Relaxed surfaces of NMg10 (P-3m1)

Miller indices refer to the conventional cell with roughly a = 3.2 Å, c = 25.7 Å. A slab's termination, or an adsorbate's site, needn't be the most stable one. Unless it was free, the lattice is the bulk crystal's, which may come from another functional.

A (0001) slab (10 Mg and 1 N atoms), relaxed in r2SCAN with the first 6 atoms held:
11
Lattice="3.1901 0 0 -1.595 2.7627 0 0 0 37.1667" pbc="T T F"
Mg 1.595 0.921 12.308
Mg 0 1.842 14.861
Mg 1.595 0.921 17.419
Mg 0 1.842 19.972
Mg 1.595 0.921 22.533
Mg 0 1.842 25.12
Mg 1.595 0.921 7.157
Mg 0 1.842 9.755
Mg 1.595 0.921 27.856
N 0 0 28.986
Mg 0 1.842 29.931

A (10-15) slab (100 Mg and 10 N atoms), relaxed in r2SCAN:
110
Lattice="6.3802 0 0 1.595 29.1455 0 0 0 26.4835" pbc="T T F"
Mg 1.594 15.409 8.097
Mg 4.787 15.408 8.096
Mg 3.194 21.312 8.123
Mg 6.377 21.31 8.126
Mg 3.19 9.52 8.189
Mg 6.38 9.561 8.195
Mg 1.502 3.594 8.358
Mg 4.879 3.594 8.359
Mg 4.785 27.153 8.443
Mg 1.597 12.22 8.513
Mg 4.784 12.221 8.513
Mg 3.19 18.104 8.462
Mg 6.38 18.105 8.473
Mg 1.596 27.056 8.473
Mg 3.19 6.261 8.598
Mg 6.38 6.399 8.616
Mg 1.595 23.965 8.591
Mg 4.786 23.999 8.565
N 6.381 2.111 8.676
Mg 1.56 0.755 8.865
Mg 4.82 0.755 8.865
N 3.173 27.934 9.503
N 6.398 27.934 9.502
Mg 3.19 14.092 10.511
Mg 6.38 14.103 10.518
Mg 1.604 19.966 10.47
Mg 4.777 19.963 10.472
Mg 1.602 8.282 10.605
Mg 4.778 8.282 10.605
Mg 3.196 25.987 10.741
Mg 6.374 25.987 10.74
Mg 6.38 2.542 10.769
Mg 3.19 2.575 10.871
Mg 1.6 16.797 10.917
Mg 4.78 16.797 10.917
Mg 4.786 28.384 10.937
Mg 3.19 10.967 11.009
Mg 6.38 10.986 11.024
Mg 3.196 22.677 11.003
Mg 6.376 22.672 11.013
Mg 1.595 28.34 10.964
Mg 1.59 5.21 11.173
Mg 4.79 5.21 11.172
N 1.594 26.538 12.014
N 4.786 26.564 12.007
Mg 6.381 18.664 12.835
Mg 3.19 18.667 12.881
Mg 1.595 12.851 12.988
Mg 4.785 12.851 12.989
Mg 1.585 1.224 13.096
Mg 4.795 1.224 13.097
Mg 3.19 7.068 13.106
Mg 6.38 7.088 13.112
Mg 1.596 24.716 13.141
Mg 4.785 24.723 13.138
Mg 3.189 27.028 13.343
Mg 6.381 27.021 13.346
Mg 3.19 15.51 13.372
Mg 6.38 15.531 13.378
Mg 1.605 21.375 13.387
Mg 4.776 21.375 13.387
Mg 1.595 9.747 13.495
Mg 4.785 9.748 13.495
Mg 3.189 3.934 13.649
Mg 6.38 3.931 13.603
N 3.191 25.206 14.47
N 6.379 25.18 14.476
Mg 1.6 17.389 15.311
Mg 4.78 17.388 15.311
Mg 3.19 11.613 15.46
Mg 6.38 11.632 15.474
Mg 3.19 23.405 15.519
Mg 6.38 23.36 15.546
Mg 4.789 29.072 15.47
Mg 7.97 29.068 15.481
Mg 1.59 5.801 15.567
Mg 4.79 5.802 15.567
Mg 6.38 20.024 15.612
Mg 3.19 20.056 15.715
Mg 1.589 25.757 15.742
Mg 4.791 25.757 15.744
Mg 1.588 14.316 15.878
Mg 4.792 14.316 15.878
Mg 1.586 2.633 16.014
Mg 4.793 2.636 16.012
Mg 3.19 8.496 15.966
Mg 6.38 8.507 15.973
N 1.612 23.81 16.981
N 4.768 23.81 16.982
Mg 1.631 21.844 17.619
Mg 4.75 21.844 17.619
N 3.19 20.488 17.807
Mg 3.19 16.2 17.868
Mg 6.38 16.337 17.886
Mg 6.379 27.745 17.918
Mg 3.19 27.779 17.892
Mg 3.19 4.493 18.01
Mg 6.38 4.494 18.021
Mg 1.593 10.378 17.97
Mg 4.787 10.378 17.971
Mg 6.38 24.591 18.04
Mg 3.19 24.688 18.01
Mg 1.689 19.005 18.125
Mg 4.691 19.005 18.124
Mg 3.191 13.037 18.288
Mg 6.38 13.079 18.295
Mg 3.193 1.289 18.357
Mg 6.376 1.286 18.361
Mg 1.596 7.19 18.386
Mg 4.784 7.19 18.387
